Relaxed structures from a DFT study of the reaction N-Hf(NMe2)3* + NH3 → N-Hf(NH2)(NMe2)2* + HNMe2 (co-reactant's ligand exchange; following N-H* + Hf(NMe2)4 → N-Hf(NMe2)3* + HNMe2; the grafted Hf is bonded to one NH and one NH2 of the surface) on β-Si3N4(0001) with 6.0 NH2 and 6.0 NH per nm²

They can include metastable forms and reference structures, such as a clean host or a free molecule. Learned potentials proposed many of the starting structures, and made any amorphous part.

A slab (C4H58HfN72Si45), relaxed in r2SCAN+rVV10 with the first 60 atoms held:
180
Lattice="13.1581 0 0 -6.5791 11.3953 0 0 0 27.5" pbc="T T F"
H 10.907 0.976 6
H 6.859 1.361 6
H 1.971 1.461 6
H 4.328 4.775 6
H 0.28 5.159 6
H 8.55 5.26 6
H -2.251 8.573 6
H 6.859 8.958 6
H 1.971 9.058 6
H 4.546 1.866 6.36
H -0.657 2.727 6.36
H 9.269 3.005 6.359
H -2.033 5.664 6.36
H 5.922 6.525 6.36
H 2.689 6.803 6.359
H 4.546 9.463 6.36
H -0.657 10.323 6.36
H -3.89 10.602 6.359
N 8.772 0 7.197
Si 10.487 0.212 7.197
Si 7.731 1.379 7.197
Si 1.52 2.207 7.197
N -0.203 2.392 7.197
N 4.609 2.426 7.197
N 8.752 2.779 7.197
N 2.193 3.798 7.197
Si 3.908 4.011 7.197
Si 1.152 5.177 7.197
Si 8.099 6.006 7.197
N -1.97 6.225 7.197
N 6.376 6.191 7.197
N 2.173 6.577 7.197
N -4.386 7.597 7.197
Si -2.672 7.809 7.197
Si 7.731 8.975 7.197
Si 1.52 9.804 7.197
N -0.203 9.989 7.197
N 4.609 10.023 7.197
N -4.406 10.375 7.197
N 4.386 0 8.649
N 10.985 1.02 8.649
N 1.97 1.372 8.649
N 6.783 1.406 8.649
Si 5.059 1.591 8.649
Si -1.152 2.42 8.649
Si 9.251 3.586 8.649
N -2.193 3.799 8.649
N 4.406 4.818 8.649
N 0.203 5.205 8.649
N 8.549 5.171 8.649
Si -1.52 5.389 8.649
Si 5.427 6.218 8.649
Si 2.672 7.384 8.649
N 4.386 7.597 8.649
N -2.173 8.617 8.649
N 1.97 8.969 8.649
N 6.782 9.003 8.649
Si 5.059 9.188 8.649
Si -1.152 10.017 8.649
Si -3.908 11.183 8.649
Si 10.491 0.198 10.1
Si 7.741 1.388 10.099
Si 1.508 2.213 10.092
N -0.217 2.387 10.092
N 4.612 2.413 10.097
N 8.757 2.795 10.096
N 2.192 3.801 10.13
Si 3.912 4.004 10.099
Si 1.157 5.193 10.108
Si 8.086 6.01 10.1
N -1.959 6.21 10.099
N 6.361 6.195 10.093
N 2.181 6.593 10.098
N -4.386 7.599 10.129
Si -2.665 7.795 10.103
Si 7.737 8.988 10.104
Si 1.507 9.804 10.102
N -0.218 9.986 10.094
N 4.62 10.01 10.096
N -4.399 10.391 10.098
N 2.193 11.394 10.123
N 1.973 1.384 11.545
Si 5.078 1.577 11.547
Si -1.172 2.402 11.545
N 4.403 4.814 11.545
N 10.977 1.005 11.552
N 6.796 1.403 11.552
Si 9.244 3.609 11.555
N 0.221 5.211 11.563
N 8.537 5.184 11.555
Si -1.495 5.385 11.565
Si 5.416 6.215 11.553
Si 2.664 7.401 11.564
N -2.171 8.598 11.558
N 1.953 8.977 11.557
N 6.799 9.026 11.562
Si 5.077 9.192 11.562
Si -1.161 9.997 11.553
Si -3.908 11.197 11.559
N -2.19 11.387 11.648
N -2.193 3.798 11.655
N 4.385 7.604 11.656
N -0.157 2.386 12.919
N 4.578 2.46 12.918
N 8.734 2.739 12.936
N 6.429 6.229 12.929
N -2.002 6.252 12.949
N 2.156 6.537 12.948
N -0.158 10.005 12.937
N 4.572 10.066 12.944
Si 10.475 0.239 13.027
Si 7.728 1.363 13.01
Si 1.536 2.238 12.974
Si 3.928 4.039 13.018
Si 8.123 6.021 13.017
Si -2.672 7.824 13.026
Si 7.726 8.975 13.029
Si 1.538 9.801 13.023
N -4.417 10.357 12.96
Si 1.13 5.172 13.055
N 2.218 3.807 13.181
N -4.38 7.613 13.182
N 2.186 11.393 13.172
H 9.495 2.685 13.615
H -0.523 3.034 13.614
H -2.413 5.624 13.638
H 6.08 6.893 13.619
H 4.167 9.432 13.631
H -3.665 10.305 13.646
H 2.894 6.516 13.651
H -0.544 10.618 13.65
H 4.73 1.936 13.769
N 10.839 1.15 14.435
N 4.384 4.897 14.425
N 8.684 5.195 14.426
N -2.235 8.727 14.44
N 6.729 8.897 14.436
N 2.094 8.987 14.438
N 6.746 1.35 14.453
N 0.286 4.96 14.512
H 5.356 5.139 14.541
N 1.848 1.573 14.574
H 8.391 4.241 14.573
H 1.772 8.048 14.624
H -1.245 8.849 14.604
H 6.057 9.633 14.591
H 1.401 0.671 14.712
H 11.752 1.457 14.74
H -0.513 5.556 14.679
H 2.837 1.439 14.76
H 6.412 2.251 14.768
H 7.199 0.882 15.227
H 10.249 0.961 15.232
H 3.973 4.492 15.265
H 8.657 5.731 15.281
H -2.688 8.387 15.278
H 7.204 8.633 15.287
H 2.131 9.544 15.279
Hf 1.096 3.634 15.953
H -0.119 6.644 16.358
H -0.049 1.155 16.515
N -0.192 2.154 16.575
H 4.761 2.33 16.645
H 3.23 1.437 16.767
N 3.011 3.538 16.821
C 3.756 2.331 17.107
H -0.951 2.331 17.22
H 4.668 4.801 17.258
H 3.076 5.579 17.329
N 0.431 4.913 17.412
C -0.095 6.257 17.377
C 3.61 4.65 17.537
H -1.116 6.31 17.792
H 0.521 6.944 17.981
H 3.914 2.209 18.191
H 3.595 4.483 18.625
H 0.967 3.463 18.841
C 0.51 4.453 18.785
H -0.488 4.387 19.25
H 1.108 5.137 19.407

A slab (C4H58HfN72Si45), relaxed in r2SCAN+rVV10 with the first 60 atoms held:
180
Lattice="13.1581 0 0 -6.5791 11.3953 0 0 0 27.5" pbc="T T F"
H 10.907 0.976 6
H 6.859 1.361 6
H 1.971 1.461 6
H 4.328 4.775 6
H 0.28 5.159 6
H 8.55 5.26 6
H -2.251 8.573 6
H 6.859 8.958 6
H 1.971 9.058 6
H 4.546 1.866 6.36
H -0.657 2.727 6.36
H 9.269 3.005 6.359
H -2.033 5.664 6.36
H 5.922 6.525 6.36
H 2.689 6.803 6.359
H 4.546 9.463 6.36
H -0.657 10.323 6.36
H -3.89 10.602 6.359
N 8.772 0 7.197
Si 10.487 0.212 7.197
Si 7.731 1.379 7.197
Si 1.52 2.207 7.197
N -0.203 2.392 7.197
N 4.609 2.426 7.197
N 8.752 2.779 7.197
N 2.193 3.798 7.197
Si 3.908 4.011 7.197
Si 1.152 5.177 7.197
Si 8.099 6.006 7.197
N -1.97 6.225 7.197
N 6.376 6.191 7.197
N 2.173 6.577 7.197
N -4.386 7.597 7.197
Si -2.672 7.809 7.197
Si 7.731 8.975 7.197
Si 1.52 9.804 7.197
N -0.203 9.989 7.197
N 4.609 10.023 7.197
N -4.406 10.375 7.197
N 4.386 0 8.649
N 10.985 1.02 8.649
N 1.97 1.372 8.649
N 6.783 1.406 8.649
Si 5.059 1.591 8.649
Si -1.152 2.42 8.649
Si 9.251 3.586 8.649
N -2.193 3.799 8.649
N 4.406 4.818 8.649
N 0.203 5.205 8.649
N 8.549 5.171 8.649
Si -1.52 5.389 8.649
Si 5.427 6.218 8.649
Si 2.672 7.384 8.649
N 4.386 7.597 8.649
N -2.173 8.617 8.649
N 1.97 8.969 8.649
N 6.782 9.003 8.649
Si 5.059 9.188 8.649
Si -1.152 10.017 8.649
Si -3.908 11.183 8.649
Si 10.491 0.198 10.1
Si 7.741 1.388 10.099
Si 1.509 2.213 10.092
N -0.217 2.387 10.092
N 4.611 2.413 10.096
N 8.757 2.795 10.096
N 2.192 3.801 10.122
Si 3.911 4.004 10.097
Si 1.157 5.193 10.108
Si 8.086 6.01 10.101
N -1.96 6.209 10.099
N 6.362 6.198 10.092
N 2.18 6.594 10.099
N -4.386 7.6 10.129
Si -2.665 7.794 10.103
Si 7.736 8.989 10.105
Si 1.507 9.804 10.102
N -0.218 9.986 10.094
N 4.619 10.01 10.096
N -4.399 10.391 10.098
N 2.193 11.394 10.123
N 1.973 1.382 11.545
Si 5.076 1.578 11.545
Si -1.169 2.401 11.546
N 4.406 4.817 11.539
N 10.977 1.005 11.552
N 6.795 1.402 11.551
Si 9.246 3.609 11.556
N 0.221 5.212 11.563
N 8.539 5.185 11.556
Si -1.494 5.386 11.565
Si 5.417 6.216 11.553
Si 2.662 7.4 11.567
N -2.173 8.599 11.557
N 1.951 8.977 11.557
N 6.797 9.028 11.563
Si 5.075 9.192 11.564
Si -1.163 9.998 11.553
Si -3.909 11.197 11.56
N -2.19 11.387 11.646
N -2.191 3.797 11.657
N 4.384 7.604 11.659
N -0.153 2.381 12.923
N 4.582 2.463 12.916
N 8.734 2.74 12.937
N 6.428 6.224 12.932
N -1.999 6.255 12.95
N -0.161 10.005 12.938
N 4.568 10.066 12.945
Si 10.47 0.239 13.025
Si 7.726 1.365 13.009
Si 1.544 2.245 12.971
Si 3.926 4.039 13.007
Si 8.123 6.022 13.018
N 2.148 6.543 12.955
Si -2.673 7.824 13.026
Si 7.724 8.978 13.03
Si 1.535 9.802 13.023
N -4.418 10.361 12.964
N 2.221 3.812 13.13
Si 1.134 5.166 13.053
N -4.381 7.615 13.182
N 2.181 11.394 13.17
H 9.496 2.679 13.613
H -0.525 3.038 13.606
H -2.401 5.626 13.644
H 6.078 6.887 13.623
H 4.158 9.432 13.631
H -3.662 10.304 13.646
H 2.89 6.515 13.653
H -0.553 10.608 13.654
H 4.775 1.954 13.768
N 10.829 1.157 14.43
N 4.364 4.891 14.424
N 8.691 5.198 14.427
N -2.238 8.726 14.441
N 6.725 8.896 14.436
N 2.093 8.989 14.438
N 6.745 1.363 14.456
N 0.281 4.956 14.514
N 1.88 1.623 14.587
H 8.406 4.24 14.567
H 5.332 5.127 14.574
H 1.773 8.049 14.618
H -1.248 8.837 14.613
H 6.049 9.632 14.583
H 1.494 0.697 14.748
H 11.75 1.435 14.74
H -0.447 5.639 14.681
H 2.876 1.562 14.776
H 6.442 2.275 14.775
H 7.195 0.886 15.227
H 10.245 0.952 15.228
H 3.895 4.544 15.258
H 8.651 5.73 15.284
H -2.702 8.391 15.276
H 7.204 8.65 15.29
H 2.114 9.545 15.281
Hf 0.957 3.6 16
H 0.001 0.967 16.341
H -1.536 5.565 16.304
N -0.15 1.942 16.559
H 4.702 2.789 16.934
N 2.828 3.787 16.875
H 3.275 1.732 16.983
H 2.654 5.871 17.097
H -0.891 2.001 17.246
H 4.316 5.268 17.211
C 3.669 2.696 17.316
C -1.26 5.393 17.345
N -0.02 4.66 17.458
C 3.267 5.043 17.459
H -2.098 4.851 17.816
H -1.197 6.373 17.846
H 3.74 2.655 18.414
H 3.194 5.024 18.557
C 0.25 4.367 18.851
H 1.181 3.808 18.958
H -0.554 3.763 19.305
H 0.333 5.288 19.449

A slab (C4H58HfN72Si45), relaxed in r2SCAN+rVV10 with the first 60 atoms held:
180
Lattice="13.1581 0 0 -6.5791 11.3953 0 0 0 27.5" pbc="T T F"
H 10.907 0.976 6
H 6.859 1.361 6
H 1.971 1.461 6
H 4.328 4.775 6
H 0.28 5.159 6
H 8.55 5.26 6
H -2.251 8.573 6
H 6.859 8.958 6
H 1.971 9.058 6
H 4.546 1.866 6.36
H -0.657 2.727 6.36
H 9.268 3.005 6.359
H -2.033 5.664 6.36
H 5.922 6.525 6.36
H 2.69 6.803 6.359
H 4.546 9.463 6.36
H -0.657 10.323 6.36
H -3.89 10.602 6.359
N 8.772 0 7.197
Si 10.487 0.212 7.197
Si 7.731 1.378 7.197
Si 1.52 2.207 7.197
N -0.203 2.392 7.197
N 4.609 2.426 7.197
N 8.752 2.779 7.197
N 2.193 3.798 7.197
Si 3.908 4.011 7.197
Si 1.152 5.177 7.197
Si 8.099 6.006 7.197
N -1.97 6.225 7.197
N 6.376 6.19 7.197
N 2.173 6.577 7.197
N -4.386 7.597 7.197
Si -2.672 7.809 7.197
Si 7.731 8.975 7.197
Si 1.52 9.804 7.197
N -0.203 9.989 7.197
N 4.609 10.023 7.197
N -4.406 10.375 7.197
N 4.386 0 8.649
N 10.985 1.02 8.649
N 1.97 1.372 8.649
N 6.782 1.406 8.649
Si 5.059 1.591 8.649
Si -1.152 2.42 8.649
Si 9.251 3.586 8.649
N -2.193 3.798 8.649
N 4.406 4.818 8.649
N 0.203 5.205 8.649
N 8.549 5.171 8.649
Si -1.52 5.39 8.649
Si 5.427 6.218 8.649
Si 2.672 7.384 8.649
N 4.386 7.597 8.649
N -2.173 8.617 8.649
N 1.97 8.969 8.649
N 6.782 9.003 8.649
Si 5.059 9.188 8.649
Si -1.152 10.017 8.649
Si -3.908 11.183 8.649
Si 10.49 0.198 10.099
Si 7.74 1.389 10.101
Si 1.508 2.213 10.091
N -0.217 2.389 10.09
N 4.613 2.413 10.099
N 8.757 2.795 10.096
N 2.192 3.801 10.132
Si 3.913 4.004 10.103
Si 1.157 5.193 10.108
Si 8.085 6.01 10.101
N -1.958 6.212 10.099
N 6.36 6.193 10.093
N 2.18 6.593 10.098
N -4.386 7.599 10.129
Si -2.664 7.796 10.104
Si 7.737 8.988 10.104
Si 1.507 9.803 10.102
N -0.217 9.987 10.094
N 4.618 10.01 10.095
N -4.397 10.389 10.097
N 2.192 11.394 10.124
N 10.979 1.006 11.549
N 1.97 1.38 11.542
Si -1.175 2.407 11.539
N 6.797 1.408 11.555
Si 5.078 1.581 11.551
Si 9.244 3.611 11.555
N -2.194 3.802 11.649
N 4.403 4.811 11.552
N 0.222 5.21 11.563
N 8.536 5.185 11.556
Si -1.495 5.388 11.564
Si 5.416 6.213 11.556
Si 2.663 7.399 11.566
N -2.169 8.6 11.558
N 1.953 8.976 11.558
N 6.798 9.026 11.561
Si 5.077 9.189 11.561
Si -1.159 9.999 11.555
Si -3.906 11.195 11.557
N -2.188 11.389 11.649
N 4.384 7.602 11.655
N -0.163 2.4 12.911
N 4.573 2.461 12.924
N 8.74 2.74 12.938
N 6.433 6.237 12.928
N -1.995 6.257 12.949
N -0.153 10.011 12.938
N 4.57 10.063 12.94
Si 10.479 0.238 13.022
Si 7.729 1.368 13.014
Si 1.528 2.228 12.97
Si 3.923 4.04 13.03
Si 8.126 6.023 13.019
N 2.158 6.531 12.95
Si -2.67 7.825 13.027
Si 7.727 8.975 13.027
Si 1.543 9.807 13.023
N -4.413 10.352 12.955
Si 1.128 5.168 13.056
N 8.769 0.003 13.177
N 2.212 3.796 13.19
N -4.377 7.614 13.182
H 9.5 2.687 13.617
H -0.52 3.062 13.599
H 2.906 6.49 13.644
H 6.09 6.912 13.611
H 4.158 9.432 13.628
H -3.663 10.302 13.644
H -2.385 5.63 13.651
H -0.539 10.622 13.651
H 4.681 1.919 13.771
N 10.866 1.149 14.427
N 4.375 4.924 14.424
N 8.689 5.195 14.427
N -2.233 8.73 14.439
N 6.729 8.899 14.434
N 2.11 8.989 14.43
N 6.745 1.355 14.456
N 0.296 4.954 14.521
H 5.345 5.192 14.499
N 1.777 1.527 14.562
H 8.391 4.241 14.566
H 1.82 8.036 14.586
H -1.243 8.849 14.607
H 6.055 9.636 14.581
H 1.257 0.662 14.677
H 11.8 1.431 14.69
H 6.39 2.258 14.747
H 2.741 1.319 14.799
H -0.442 5.606 14.755
H 7.224 0.928 15.239
H 10.323 0.907 15.243
H 4.024 4.496 15.284
H 8.635 5.728 15.284
H -2.694 8.401 15.277
H 7.209 8.658 15.289
H 2.121 9.525 15.285
Hf 1.15 3.605 15.919
H 1.1 6.742 16.254
H 3.709 2.383 16.397
N 3.092 3.161 16.592
N -0.316 2.389 16.691
H -1.713 3.959 16.674
H 12.26 0.358 16.89
H 10.729 2.355 16.862
H 0.847 0.668 16.992
C -1.563 2.98 17.133
C -0.135 1.07 17.251
C 1.152 6.436 17.299
H 3.478 3.655 17.388
N 0.999 5.004 17.411
H 2.112 6.789 17.71
H 0.358 6.967 17.851
H -1.589 3.112 18.226
H -0.205 1.08 18.35
C 1.021 4.597 18.799
H 0.873 3.518 18.89
H 1.98 4.841 19.286
H 0.232 5.1 19.381

A slab (C4H58HfN72Si45), relaxed in r2SCAN+rVV10 with the first 60 atoms held:
180
Lattice="13.1581 0 0 -6.5791 11.3953 0 0 0 27.5" pbc="T T F"
H 10.907 0.976 6
H 6.859 1.361 6
H 1.971 1.461 6
H 4.328 4.775 6
H 0.28 5.159 6
H 8.55 5.26 6
H -2.251 8.573 6
H 6.859 8.958 6
H 1.971 9.058 6
H 4.546 1.866 6.36
H -0.657 2.727 6.36
H 9.268 3.005 6.359
H -2.033 5.664 6.36
H 5.922 6.525 6.36
H 2.69 6.803 6.359
H 4.546 9.463 6.36
H -0.657 10.323 6.36
H -3.89 10.602 6.359
N 8.772 0 7.197
Si 10.487 0.212 7.197
Si 7.731 1.378 7.197
Si 1.52 2.207 7.197
N -0.203 2.392 7.197
N 4.609 2.426 7.197
N 8.752 2.779 7.197
N 2.193 3.798 7.197
Si 3.908 4.011 7.197
Si 1.152 5.177 7.197
Si 8.099 6.006 7.197
N -1.97 6.225 7.197
N 6.376 6.19 7.197
N 2.173 6.577 7.197
N -4.386 7.597 7.197
Si -2.672 7.809 7.197
Si 7.731 8.975 7.197
Si 1.52 9.804 7.197
N -0.203 9.989 7.197
N 4.609 10.023 7.197
N -4.406 10.375 7.197
N 4.386 0 8.649
N 10.985 1.02 8.649
N 1.97 1.372 8.649
N 6.782 1.406 8.649
Si 5.059 1.591 8.649
Si -1.152 2.42 8.649
Si 9.251 3.586 8.649
N -2.193 3.798 8.649
N 4.406 4.818 8.649
N 0.203 5.205 8.649
N 8.549 5.171 8.649
Si -1.52 5.39 8.649
Si 5.427 6.218 8.649
Si 2.672 7.384 8.649
N 4.386 7.597 8.649
N -2.173 8.617 8.649
N 1.97 8.969 8.649
N 6.782 9.003 8.649
Si 5.059 9.188 8.649
Si -1.152 10.017 8.649
Si -3.908 11.183 8.649
N 8.772 0 10.131
Si 10.493 0.201 10.101
Si 7.737 1.389 10.102
Si 1.506 2.208 10.104
N -0.219 2.392 10.096
N 4.616 2.412 10.095
N 8.759 2.792 10.094
N 2.192 3.799 10.133
Si 3.914 3.998 10.102
Si 1.158 5.19 10.104
Si 8.085 6.007 10.101
N -1.964 6.21 10.095
N 6.361 6.191 10.093
N 2.181 6.59 10.092
N -4.386 7.597 10.133
Si -2.665 7.797 10.103
Si 7.738 8.988 10.103
Si 1.505 9.804 10.102
N -0.22 9.988 10.096
N 4.618 10.011 10.094
N -4.399 10.39 10.096
N 10.991 1.002 11.557
N 1.951 1.378 11.56
N 6.793 1.417 11.556
Si 5.073 1.585 11.557
Si -1.163 2.409 11.558
Si 9.243 3.6 11.556
N 4.416 4.799 11.555
N 0.215 5.224 11.559
N 8.529 5.174 11.556
Si -1.505 5.383 11.554
Si 5.415 6.207 11.553
Si 2.67 7.4 11.55
N 4.388 7.599 11.642
N -2.167 8.596 11.559
N 1.952 8.972 11.555
N 6.796 9.02 11.559
Si 5.077 9.184 11.555
Si -1.164 10.004 11.557
Si -3.913 11.2 11.559
N -2.194 11.393 11.649
N 10.963 3.797 11.65
N -0.154 2.43 12.94
N 4.561 2.449 12.938
N 8.753 2.719 12.936
N -2.041 6.24 12.939
N 6.419 6.225 12.935
N 2.19 6.517 12.926
N -0.159 10.011 12.939
N 4.559 10.046 12.937
N -4.404 10.324 12.942
Si 10.471 0.223 13.014
Si 7.72 1.358 13.02
Si 1.543 2.212 13.027
Si 3.902 4.024 13.019
Si 1.147 5.164 13.029
Si 8.111 6.01 13.016
Si -2.686 7.825 13.023
Si 7.722 8.963 13.023
Si 1.535 9.8 13.021
N 2.199 3.802 13.185
N 8.769 7.598 13.189
N 2.19 11.391 13.183
H 4.141 1.821 13.625
H 9.508 2.675 13.619
H -0.504 3.087 13.634
H -2.509 5.609 13.592
H 2.95 6.478 13.603
H 6.079 6.902 13.618
H 4.141 9.412 13.618
H -3.653 10.289 13.631
H -0.502 10.68 13.627
H -0.61 5.84 14.276
N 10.923 1.125 14.421
N 6.722 1.289 14.428
N 2.097 1.399 14.445
N 4.363 4.919 14.427
N 0.18 5.209 14.449
N 8.667 5.165 14.42
N -2.234 8.716 14.433
N 6.72 8.894 14.431
N 2.093 8.965 14.429
H 11.912 1.299 14.535
H 8.345 4.214 14.538
H 5.35 5.105 14.535
H 1.784 0.449 14.584
H 6.047 2.028 14.565
H 1.76 8.021 14.569
H -1.249 8.897 14.568
H 6.055 9.643 14.561
H 10.517 0.774 15.279
H 7.21 1.065 15.283
H 1.948 1.965 15.275
H 3.96 4.57 15.288
H 8.589 5.692 15.278
H -2.659 8.374 15.285
H 7.222 8.694 15.286
H 2.021 9.499 15.285
H 3.117 6.485 16.065
H -1.041 2.725 16.336
Hf 0.718 5.156 16.407
H 0.028 1.336 16.544
H -2.198 4.776 16.488
H -2.807 6.409 16.73
N 2.455 6.144 16.753
C -0.255 2.31 16.975
N 0.878 3.208 17.055
C -2.162 5.631 17.171
N -0.809 6.113 17.344
H 2.296 1.693 17.49
H 2.805 6.386 17.672
H -1.358 8.116 17.73
C 1.929 2.654 17.884
H 2.78 3.336 17.935
H -0.697 2.11 17.965
H -2.621 5.323 18.123
C -0.764 7.299 18.169
H 0.262 7.658 18.272
H 1.583 2.462 18.912
H -1.165 7.115 19.177
